Relaxed crystal structures

In2CrBr4 (Cmce), relaxed in r2SCAN+rVV10:
{"group": "Cmce", "cell": {"a": 15.935, "b": 7.384, "c": 7.384}, "sites": [["In", "8d", 0.3615, 0, 0], ["Cr", "4a", 0, 0, 0], ["Br", "8d", 0.1619, 0, 0], ["Br", "8f", 0, 0.2435, 0.2435]]}

Tl2CrBr4 (Cmce), relaxed in r2SCAN+U:
{"group": "Cmce", "cell": {"a": 16.165, "b": 7.543, "c": 7.543}, "sites": [["Tl", "8d", 0.3631, 0, 0], ["Cr", "4a", 0, 0, 0], ["Br", "8d", 0.1599, 0, 0], ["Br", "8f", 0, 0.2382, 0.2382]]}
